Relaxed surfaces of CaCdGa (Pnma)

Miller indices refer to the conventional cell with roughly a = 7.3 Å, b = 4.6 Å, c = 8.2 Å. A slab's termination, or an adsorbate's site, needn't be the most stable one. Unless it was free, the lattice is the bulk crystal's, which may come from another functional.

A (101) slab (8 Ca, 8 Cd and 8 Ga atoms), relaxed in r2SCAN+rVV10:
24
Lattice="4.6417 0 0 0 10.9401 0 0 0 23.7232" pbc="T T F"
Ca 3.481 10.127 7.531
Ca 1.16 4.747 7.672
Ga 1.16 8.024 7.691
Cd 3.481 2.509 7.817
Ga 1.16 1.396 8.401
Cd 3.481 6.976 8.467
Ga 3.481 4.555 9.747
Cd 1.16 9.962 9.753
Cd 1.16 3.431 10.649
Ca 3.481 1.188 10.746
Ga 3.481 8.956 10.727
Ca 1.16 6.71 10.784
Ca 3.481 4.23 12.939
Ga 1.16 1.984 12.996
Ca 1.16 9.752 12.977
Cd 3.481 7.509 13.074
Cd 3.481 0.978 13.97
Ga 1.16 6.385 13.977
Cd 1.16 3.964 15.257
Ga 3.481 9.544 15.322
Cd 1.16 8.431 15.906
Ga 3.481 2.916 16.032
Ca 3.481 6.193 16.051
Ca 1.16 0.813 16.192

A (211) slab (16 Ca, 16 Cd and 16 Ga atoms), relaxed in r2SCAN+rVV10 with the first 24 atoms held:
48
Lattice="9.3323 0 0 -4.6174 10.9088 0 0 0 24.6908" pbc="T T F"
Cd 5.812 3.496 10.226
Ga -1.092 8.912 10.328
Cd 1.146 2.944 10.83
Ga 3.574 8.496 10.783
Ca 7.873 0.895 10.858
Ca 0.898 6.312 10.899
Ca 3.768 1.095 11.117
Ca 6.126 6.587 11.075
Cd -3.455 9.955 11.144
Ga 3.45 4.403 11.192
Ga -1.216 3.987 11.647
Cd 1.212 9.403 11.749
Cd 3.503 6.469 12.942
Ga 1.216 0.976 13.044
Ga 5.883 0.56 13.499
Cd -1.163 5.917 13.547
Ca 5.564 3.868 13.574
Ca -1.411 9.285 13.615
Ca 1.46 4.068 13.833
Ca 3.817 9.56 13.792
Cd 8.186 2.019 13.86
Ga 1.141 7.376 13.908
Ga 5.807 6.96 14.363
Cd 3.52 1.467 14.465
Cd 8.171 0.192 7.821
Ga 1.246 5.459 7.985
Ca 3.361 3.323 8.057
Ga 5.861 5.429 8.112
Ca -1.012 3.47 8.196
Ca -3.646 8.745 8.198
Cd -1.121 10.885 8.214
Ca 1.393 8.854 8.384
Ga 5.812 1.299 8.511
Cd -1.126 6.721 8.539
Ga 1.138 1.008 8.893
Cd 3.541 6.422 8.995
Cd 1.174 9.45 15.696
Ga -1.138 3.955 15.798
Ga 3.52 3.664 16.18
Cd -3.491 9.151 16.152
Ca 3.322 7.018 16.307
Ca 1.012 1.493 16.495
Cd 5.836 4.987 16.477
Ca -0.972 7.127 16.493
Ca 5.971 1.64 16.634
Ga -1.147 10.443 16.579
Ga 3.469 10.412 16.705
Cd 1.161 4.771 16.87

A (112) slab (16 Ca, 16 Cd and 16 Ga atoms), relaxed in r2SCAN+rVV10:
48
Lattice="8.6998 0 0 -3.7467 11.278 0 0 0 25.0665" pbc="T T F"
Cd 1.425 8.131 7.726
Ga 3.18 2.987 7.759
Ca 5.536 4.997 7.792
Ga -0.141 5.989 7.932
Ca 3.706 10.498 7.934
Cd 2.149 0.533 8.176
Cd 5.476 1.754 8.441
Ca -0.031 2.998 8.729
Ga 3.935 7.523 8.657
Ca -1.829 8.561 8.726
Cd 2.369 5.284 8.948
Ga 0.678 10.544 8.922
Ga 0.526 0.245 10.37
Cd -1.212 5.677 10.418
Ga 6.077 3.382 10.622
Ca 3.004 2.271 10.833
Ca 1.236 7.844 10.803
Cd 4.434 9.074 10.882
Cd -0.752 10.361 11.338
Ca 6.164 0.281 11.423
Ga 1.254 4.78 11.504
Ca 4.348 5.916 11.506
Cd -0.196 2.493 11.919
Ga -1.858 7.91 11.868
Cd 5.149 2.973 13.147
Ga 3.065 8.834 13.199
Ga 3.699 0.686 13.562
Ca -1.211 5.185 13.644
Ca -3.142 10.828 13.56
Cd 1.958 6.383 13.729
Ca 1.949 3.195 14.233
Cd 5.472 7.67 14.184
Ca -0.03 8.9 14.263
Ga 7.576 2.084 14.444
Cd 2.418 11.067 14.648
Ga 4.427 5.222 14.697
Cd 2.584 0.182 16.118
Ga 0.528 6.2 16.144
Ca 4.984 2.468 16.338
Ca 3.035 8.184 16.341
Ga -2.729 9.222 16.41
Cd -0.523 3.712 16.626
Cd 2.804 4.933 16.89
Ca 6.2 6.247 17.132
Ga 1.347 10.756 17.134
Ca 8.117 0.47 17.275
Ga 1.773 2.48 17.308
Cd -0.218 8.613 17.341

A (010) slab (12 Ca, 12 Cd and 12 Ga atoms), relaxed in r2SCAN+rVV10:
36
Lattice="7.358 0 0 0 8.096 0 0 0 26.6243" pbc="T T F"
Ga 6.164 4.503 7.373
Cd 1.481 5.077 7.421
Cd 5.16 7.067 7.421
Ga 2.485 7.642 7.373
Ca 0.083 1.635 7.524
Ca 3.762 2.413 7.524
Ga 5.155 0.676 9.698
Ga 1.476 3.372 9.698
Cd 2.288 0.68 9.854
Cd 5.967 3.368 9.854
Ca 3.638 5.704 9.883
Ca 7.317 6.44 9.883
Cd 1.403 4.703 12.124
Cd 5.082 7.441 12.124
Ca 0.05 1.684 12.16
Ca 3.729 2.364 12.16
Ga 5.819 4.769 12.183
Ga 2.14 7.375 12.183
Ga 5.218 0.721 14.442
Ga 1.539 3.327 14.442
Cd 2.276 0.655 14.5
Cd 5.955 3.393 14.5
Ca 3.629 5.732 14.464
Ca 7.308 6.412 14.464
Ca 0.041 1.656 16.741
Ca 3.72 2.392 16.741
Cd 1.391 4.728 16.77
Cd 5.07 7.416 16.77
Ga 5.882 4.724 16.926
Ga 2.203 7.42 16.926
Ca 3.596 5.683 19.101
Ca 7.275 6.461 19.101
Cd 2.198 1.029 19.203
Cd 5.877 3.019 19.203
Ga 4.873 0.455 19.252
Ga 1.194 3.594 19.252

A (013) slab (20 Ca, 20 Cd and 20 Ga atoms), relaxed in r2SCAN+rVV10:
60
Lattice="7.358 0 0 0 16.1076 0 0 0 24.9122" pbc="T T F"
Ca 3.579 7.634 7.443
Ca 0.1 15.687 7.443
Ga 1.533 2.39 7.609
Ga 2.146 10.443 7.609
Cd 1.171 5.094 7.736
Cd 2.508 13.147 7.736
Cd 6.213 2.744 7.808
Cd 4.825 10.798 7.808
Ga 5.811 5.467 7.856
Ga 5.226 13.52 7.856
Ca 3.761 0.161 8.086
Ca 7.276 8.214 8.086
Ca 3.635 3.751 9.62
Ca 0.044 11.804 9.62
Ga 2.104 6.563 9.97
Ga 1.575 14.617 9.97
Cd 1.324 1.234 10.093
Cd 2.355 9.287 10.093
Ga 5.832 1.339 10.172
Cd 4.958 6.68 10.198
Ga 5.205 9.393 10.172
Cd 6.079 14.734 10.198
Ca 7.294 4.169 10.592
Ca 3.743 12.222 10.592
Ca 0.027 7.82 12.028
Ca 3.652 15.874 12.028
Ga 2.162 2.584 12.319
Ga 1.517 10.638 12.319
Cd 2.378 5.311 12.413
Cd 1.301 13.365 12.413
Cd 4.98 2.715 12.499
Cd 6.057 10.768 12.499
Ga 5.196 5.442 12.593
Ga 5.841 13.495 12.593
Ca 7.331 0.205 12.884
Ca 3.706 8.259 12.884
Ca 0.064 3.857 14.32
Ca 3.615 11.911 14.32
Cd 2.4 1.345 14.715
Ga 1.526 6.687 14.74
Cd 1.279 9.399 14.715
Ga 2.153 14.74 14.74
Cd 6.034 6.792 14.82
Cd 5.003 14.846 14.82
Ga 5.254 1.462 14.942
Ga 5.783 9.516 14.942
Ca 3.723 4.275 15.292
Ca 7.314 12.329 15.292
Ca 3.597 7.865 16.826
Ca 0.082 15.919 16.826
Ga 1.547 2.559 17.057
Cd 1.145 5.281 17.104
Ga 2.132 10.613 17.057
Cd 2.534 13.335 17.104
Cd 6.187 2.932 17.177
Cd 4.85 10.986 17.177
Ga 5.825 5.636 17.303
Ga 5.212 13.69 17.303
Ca 3.779 0.392 17.469
Ca 7.258 8.446 17.469

A (210) slab (16 Ca, 16 Cd and 16 Ga atoms), relaxed in r2SCAN+rVV10 with the first 20 atoms held:
48
Lattice="8.096 0 0 0 11.8458 0 0 0 25.5939" pbc="T T F"
Ca 1.7 0.892 10.656
Ca 2.348 6.815 10.656
Cd 3.392 3.617 10.955
Cd 0.656 9.54 10.955
Cd 4.704 0.021 11.755
Cd 7.44 5.944 11.755
Ca 6.396 2.746 12.054
Ca 5.748 8.668 12.054
Ga 4.785 5.498 12.318
Ga 7.359 11.421 12.318
Ga 3.311 1.777 13.276
Ga 0.737 7.7 13.276
Ca 1.7 4.53 13.54
Ca 2.348 10.453 13.54
Cd 0.656 1.331 13.839
Cd 3.392 7.254 13.839
Cd 4.704 3.659 14.639
Cd 7.44 9.582 14.639
Ca 5.748 0.46 14.937
Ca 6.396 6.383 14.937
Ga 0.773 0.058 7.733
Ga 3.275 5.98 7.733
Ca 2.392 3.092 7.756
Ca 1.656 9.015 7.756
Cd 0.653 5.894 8.15
Cd 3.395 11.817 8.15
Cd 7.482 2.129 8.858
Cd 4.662 8.052 8.858
Ca 5.799 4.965 9.111
Ca 6.345 10.888 9.111
Ga 4.849 1.842 9.424
Ga 7.295 7.765 9.424
Ga 0.717 4.038 10.311
Ga 3.331 9.961 10.311
Ga 7.379 3.237 15.283
Ga 4.765 9.16 15.283
Ga 3.247 5.433 16.17
Ga 0.801 11.356 16.17
Ca 2.297 2.31 16.483
Ca 1.751 8.233 16.483
Cd 0.614 5.147 16.736
Cd 3.434 11.069 16.736
Cd 7.443 1.382 17.444
Cd 4.701 7.305 17.444
Ca 5.704 4.183 17.838
Ca 6.44 10.106 17.838
Ga 4.821 1.295 17.861
Ga 7.323 7.218 17.861

A (212) slab (20 Ca, 20 Cd and 20 Ga atoms), relaxed in r2SCAN+rVV10:
60
Lattice="10.9401 0 0 4.9488 10.7625 0 0 0 26.6881" pbc="T T F"
Ga 14.606 9.326 7.724
Ca 0.745 1.202 7.955
Ca 3.742 6.27 8.113
Cd 8.379 0.84 8.292
Ga 6.74 6.14 8.519
Cd 6.064 8.728 8.628
Cd 3.857 0.827 8.783
Ga 2.856 3.297 8.894
Ca 6.18 3.197 8.966
Cd 12.491 8.455 9.189
Ca 9.189 8.33 9.427
Ga 6.244 0.031 9.727
Ga 9.541 2.72 9.874
Ca 11.7 5.236 10.127
Cd 8.481 5.143 10.257
Ga 7.021 10.352 10.57
Ca 14.829 10.367 10.786
Cd 1.114 2.13 10.943
Cd 3.936 4.692 10.995
Ga 13.915 7.219 11.268
Ca 6.197 7.184 11.466
Cd 7.473 1.605 11.635
Ca 4.232 1.606 11.881
Ga 6.412 4.082 12.051
Ga 9.561 6.713 12.187
Ca 11.664 9.223 12.469
Cd 8.403 9.147 12.646
Ca 9.726 3.593 12.933
Ga 2.018 3.593 13
Cd 12.035 6.134 13.241
Cd 14.794 8.633 13.447
Ga 8.922 0.411 13.688
Ca 1.214 0.411 13.755
Cd 7.486 5.62 14.042
Ca 4.225 5.543 14.219
Ga 6.328 8.054 14.501
Ga 9.477 10.684 14.637
Ca 6.708 2.398 14.807
Cd 3.467 2.399 15.053
Ca 9.692 7.582 15.222
Ga 12.914 7.548 15.42
Cd 9.826 1.874 15.745
Cd 11.953 10.074 15.693
Ca 12 4.399 15.902
Ga 8.868 4.414 16.118
Cd 7.408 9.623 16.431
Ca 15.129 9.53 16.561
Ga 1.399 1.284 16.814
Ga 4.696 3.973 16.961
Ca 6.7 6.436 17.261
Cd 3.398 6.311 17.499
Ca 4.76 0.806 17.722
Ga 8.084 0.707 17.794
Cd 7.083 3.177 17.905
Cd 9.825 6.039 18.06
Ga 9.149 8.627 18.169
Cd 2.561 3.164 18.396
Ca 12.147 8.497 18.575
Ca 10.196 2.802 18.733
Ga 12.223 5.441 18.964

A (121) slab (20 Ca, 20 Cd and 20 Ga atoms), relaxed in r2SCAN+rVV10:
60
Lattice="10.9401 0 0 -1.0425 11.8383 0 0 0 24.8375" pbc="T T F"
Cd 2.384 8.238 7.536
Ga 2.966 2.219 7.634
Ca 6.23 2.591 7.578
Ca 5.827 8.403 7.6
Ga 9.264 1.576 7.995
Cd 8.912 7.25 8.049
Cd 0.876 0.707 8.234
Ga 0.55 6.512 8.293
Ga 6.818 5.556 8.551
Cd 6.466 11.468 8.576
Ca 3.671 5.459 8.657
Ca 3.184 11.415 8.709
Ca 0.687 3.62 9.609
Cd 8.385 3.551 9.643
Ga 7.864 9.37 9.665
Ca 0.063 9.463 9.698
Ga 3.536 8.498 9.978
Cd 3.939 2.551 10.121
Ga 6.46 1.42 10.491
Cd 5.955 7.305 10.54
Ga 2.024 0.56 10.783
Cd 1.544 6.643 10.84
Ca 9.719 0.622 11.001
Ca 9.149 6.49 11.043
Ca 6.167 4.379 11.741
Ca 5.656 10.364 11.722
Ga 3.001 4.47 11.777
Cd 2.407 10.232 11.791
Ga 9.499 3.536 12.149
Cd 8.805 9.42 12.239
Cd 1.093 2.419 12.598
Ga 0.399 8.302 12.688
Cd 7.491 1.606 13.046
Ca 4.241 1.474 13.116
Ga 6.897 7.368 13.06
Ca 3.731 7.459 13.096
Ca 0.748 5.348 13.795
Ca 0.178 11.216 13.837
Cd 8.354 5.196 13.998
Ga 7.873 11.278 14.055
Cd 3.943 4.533 14.298
Ga 3.438 10.418 14.346
Cd 5.959 9.287 14.717
Ga 6.362 3.34 14.86
Ca 9.834 2.375 15.139
Ga 2.033 2.468 15.173
Ca 9.211 8.218 15.228
Cd 1.513 8.288 15.194
Ca 6.713 0.424 16.128
Ca 6.226 6.379 16.181
Cd 3.432 0.371 16.261
Ga 3.08 6.282 16.287
Ga 9.348 5.327 16.545
Cd 9.021 11.131 16.603
Cd 0.986 4.588 16.788
Ga 0.633 10.262 16.843
Ca 4.071 3.435 17.238
Ga 6.931 9.62 17.203
Cd 7.513 3.6 17.302
Ca 3.668 9.247 17.26

A (100) slab (8 Ca, 8 Cd and 8 Ga atoms), relaxed in r2SCAN+rVV10 with the first 8 atoms held:
24
Lattice="4.6417 0 0 0 8.096 0 0 0 28.3338" pbc="T T F"
Ga 1.16 3.311 11.906
Cd 3.481 4.704 12.008
Ca 3.481 1.7 13.41
Ca 1.16 6.396 13.466
Cd 1.16 3.392 14.868
Ga 3.481 4.785 14.969
Ga 1.16 0.737 15.585
Cd 3.481 7.44 15.687
Cd 1.16 3.337 7.824
Ga 3.481 4.778 7.975
Cd 3.481 7.447 8.214
Ga 1.16 0.672 8.315
Ca 3.481 2.232 9.741
Ca 1.16 5.845 9.755
Cd 1.16 0.658 11.293
Ga 3.481 7.359 11.336
Ca 3.481 2.315 17.06
Ca 1.16 5.797 17.121
Cd 1.16 0.679 18.586
Ga 3.481 7.385 18.925
Cd 3.481 4.696 19.214
Ga 1.16 3.341 19.347
Ca 3.481 1.836 20.723
Ca 1.16 6.243 20.743

A (110) slab (12 Ca, 12 Cd and 12 Ga atoms), relaxed in r2SCAN+rVV10:
36
Lattice="8.096 0 0 0 8.6998 0 0 0 27.1261" pbc="T T F"
Ga 1.244 7.656 7.971
Cd 3.309 0.637 8.168
Ca 6.385 8.185 8.623
Ca 2.486 3.913 8.712
Ga 3.359 6.79 9.328
Cd 7.487 2.527 9.421
Ga 4.885 2.113 9.662
Cd 0.572 6.085 10.006
Ca 5.651 5.089 10.666
Ca 1.586 0.67 10.81
Cd 4.619 8.31 11.275
Ga 0.782 3.703 11.383
Ga 7.216 7.601 11.736
Cd 3.443 3.028 11.828
Ca 6.438 1.933 12.615
Ca 2.465 6.183 12.622
Cd 7.488 5.124 13.297
Ga 3.255 0.57 13.415
Ga 4.841 4.383 13.711
Cd 0.608 8.529 13.829
Ca 1.658 3.02 14.511
Ca 5.631 7.469 14.505
Cd 4.653 1.925 15.298
Ga 0.88 6.051 15.39
Ga 7.314 1.25 15.743
Cd 3.477 5.342 15.851
Ca 6.51 4.283 16.317
Ca 2.445 8.564 16.46
Cd 7.524 7.568 17.12
Ga 3.211 2.841 17.464
Cd 0.609 2.426 17.705
Ga 4.737 6.863 17.799
Ca 5.61 1.04 18.414
Ca 1.711 5.468 18.504
Cd 4.787 4.316 18.958
Ga 6.852 5.996 19.155

A (011) slab (12 Ca, 12 Cd and 12 Ga atoms), relaxed in r2SCAN+rVV10 with the first 12 atoms held:
36
Lattice="7.358 0 0 0 9.3323 0 0 0 25.9288" pbc="T T F"
Ca 0.028 0.898 11.537
Ca 3.651 5.564 11.537
Ca 3.707 1.46 11.859
Ca 7.33 6.126 11.859
Cd 1.43 3.503 13.031
Cd 2.249 8.169 13.031
Ga 5.826 3.574 13.071
Ga 5.211 8.24 13.071
Ga 1.532 1.141 14.352
Cd 5.928 1.212 14.392
Ga 2.147 5.807 14.352
Cd 5.109 5.878 14.392
Ca 7.357 3.18 7.697
Ca 3.68 7.846 7.697
Ca 3.716 3.806 8.038
Ca 7.321 8.472 8.038
Cd 2.302 1.148 8.917
Ga 5.155 1.201 8.862
Cd 1.377 5.814 8.917
Ga 5.883 5.867 8.862
Ga 1.545 3.45 10.328
Ga 2.134 8.116 10.328
Cd 5.922 3.523 10.38
Cd 5.115 8.19 10.38
Ca 3.619 3.23 15.21
Ca 0.06 7.896 15.21
Ca 7.213 3.803 16.045
Ca 3.825 8.469 16.045
Ga 6.505 0.693 17.153
Cd 1.839 1.478 17.154
Ga 4.532 5.359 17.153
Cd 1.84 6.144 17.154
Cd 4.769 2.42 18.049
Cd 6.268 7.086 18.049
Ga 2.52 3.855 18.198
Ga 1.159 8.521 18.198

A (111) slab (12 Ca, 12 Cd and 12 Ga atoms), relaxed in r2SCAN+rVV10:
36
Lattice="8.6998 0 0 2.4765 8.9976 0 0 0 25.4382" pbc="T T F"
Ca 9.892 5.981 7.736
Cd 8.217 8.673 7.781
Cd 7.626 3.802 8.117
Ga 6.96 6.446 8.664
Ga 6.04 1.916 9.031
Ca 4.357 4.582 9.033
Ca 2.961 0.637 9.153
Ga 1.423 3.345 9.232
Ga 3.075 7.603 9.599
Cd 8.634 1.239 10.222
Cd 1.877 5.525 10.911
Ca 8.682 8.182 10.903
Cd 5.576 6.96 10.991
Ca 7.457 4.255 11.185
Cd 4.908 2.209 11.413
Ga 4.387 4.801 12.203
Ca 1.843 2.756 12.532
Ga 3.665 0.138 12.629
Ga 7.511 1.575 12.809
Ca 3.11 7.954 12.907
Ga 9.266 5.91 13.235
Cd 8.744 8.502 14.025
Ca 6.195 6.456 14.253
Cd 8.077 3.751 14.447
Ca 4.97 2.529 14.535
Cd 3.076 5.186 14.527
Cd 2.542 0.474 15.216
Ga 1.878 3.107 15.84
Ga 3.53 7.365 16.206
Ca 8.215 1.076 16.285
Ca 9.296 6.129 16.405
Ga 7.613 8.795 16.408
Ga 6.692 4.264 16.774
Cd 6.026 6.909 17.321
Cd 5.435 2.037 17.657
Ca 3.761 4.73 17.703
